Relaxed structures from a DFT study of the aqueous cleavage of the Si-N bond of Si(NH2)(OH)2-NH2 (a cluster model of silicon nitride) by H3PO4; 3 further explicit waters

They can include metastable forms and fragments. Learned potentials proposed many of the starting structures.

The reactants' complex (15 H, 2 N, 9 O, 1 P and 1 Si atoms, singlet), relaxed in B3LYP-D4 in a continuum of water:
28
pbc="F F F"
N -2.729 -0.692 2.709
Si -1.508 -0.401 1.599
O -1.47 1.171 1.224
O -1.603 -1.482 0.401
N 0.172 -0.715 2.303
O 0.287 -1.446 -1.414
P 1.69 -0.952 -1.141
O 2.728 -2.17 -1.187
O 1.907 -0.271 0.187
O 2.186 -0.034 -2.337
O 0.807 2.199 0.286
O 0.654 2.088 -2.508
O -1.447 0.311 -2.662
H -2.991 -0.018 3.425
H -3.097 -1.622 2.891
H -0.638 1.609 0.885
H -0.87 -1.517 -0.285
H 0.269 -1.672 2.665
H 0.91 -0.592 1.56
H 0.41 -0.083 3.078
H 2.617 -2.765 -1.948
H 1.351 1.369 0.293
H 1.277 2.84 0.841
H -0.196 1.593 -2.605
H 0.682 2.332 -1.556
H 1.629 0.807 -2.456
H -2.157 0.475 -2.023
H -0.869 -0.361 -2.227

The products' complex (15 H, 2 N, 9 O, 1 P and 1 Si atoms, singlet), relaxed in B3LYP-D4 in a continuum of water:
28
pbc="F F F"
N 1.679 2.597 -0.614
Si 0.865 0.926 0.044
O 0.008 1.879 1.102
O 0.301 0.721 -1.515
N 2.062 -2.411 -1.562
O -0.146 -2.955 -0.13
P -0.835 -1.72 0.402
O -1.698 -1.894 1.626
O 0.224 -0.599 0.671
O -1.729 -1.159 -0.822
O -3.33 0.819 -0.016
O 2.436 0.469 0.408
O -2.116 0.632 2.446
H 2.188 3.094 0.123
H 2.346 2.43 -1.374
H -0.665 1.418 1.648
H -3.07 1.647 -0.449
H 1.185 -2.656 -0.996
H 0.973 3.244 -0.976
H -0.376 0.025 -1.605
H -1.996 -0.348 2.308
H 2.78 -2.023 -0.941
H -2.472 0.752 3.338
H -3.003 0.901 0.912
H 1.828 -1.709 -2.273
H 2.434 -3.247 -2.025
H 2.49 -0.403 0.824
H -2.363 -0.429 -0.553

An intermediate (15 H, 2 N, 9 O, 1 P and 1 Si atoms, singlet), relaxed in B3LYP-D4 in a continuum of water:
28
pbc="F F F"
N -1.068 2.321 1.194
Si 0.424 1.068 1.044
O 0.355 1.297 -0.587
O 1.379 1.973 2.047
N 1.877 -0.202 0.92
O -1.548 -2.199 2.672
P -1.132 -1.54 1.4
O -2.456 -1.221 0.563
O -0.548 -0.087 1.754
O -0.119 -2.244 0.526
O 0.02 -2.077 -2.118
O -1.856 -0.065 -1.764
O 1.907 -0.117 -2.249
H -1.873 1.989 0.652
H -0.848 3.258 0.841
H -1.189 0.576 -1.442
H 1.044 2.804 2.413
H 2.274 -0.398 1.844
H 1.511 -1.099 0.562
H 2.653 0.094 0.322
H 0.986 0.82 -1.193
H -1.4 2.434 2.158
H 0.006 -2.951 -2.535
H -0.039 -2.227 -1.132
H -2.287 -0.786 -0.327
H -1.303 -0.803 -2.106
H 1.297 -0.893 -2.323
H 1.932 0.275 -3.135

An intermediate (15 H, 2 N, 9 O, 1 P and 1 Si atoms, singlet), relaxed in B3LYP-D4 in a continuum of water:
28
pbc="F F F"
N 1.112 1.201 -0.807
Si 0.219 1.406 0.676
O 0.912 1.094 2.162
O -1.293 2.088 0.631
N 0.911 3.237 0.863
O -1.89 -2.346 0.783
P -1.698 -0.984 0.04
O -1.459 -1.397 -1.466
O -2.882 -0.098 0.237
O -0.384 -0.323 0.553
O -0.699 0.677 -2.865
O 1.79 -2.145 0.697
O -0.048 -4.128 0.544
H 1.457 0.26 -0.993
H 1.841 1.872 -1.046
H 0.764 0.197 2.495
H -2.036 1.453 0.531
H 0.506 3.697 1.683
H 0.679 3.827 0.057
H 1.079 -1.472 0.638
H -1.208 -0.616 -2.067
H 1.929 3.274 0.979
H -1.402 1.342 -2.924
H -0.058 1.027 -2.182
H 0.742 -3.526 0.538
H 2.344 -1.989 -0.084
H -0.053 -4.56 -0.324
H -1.176 -3.068 0.653
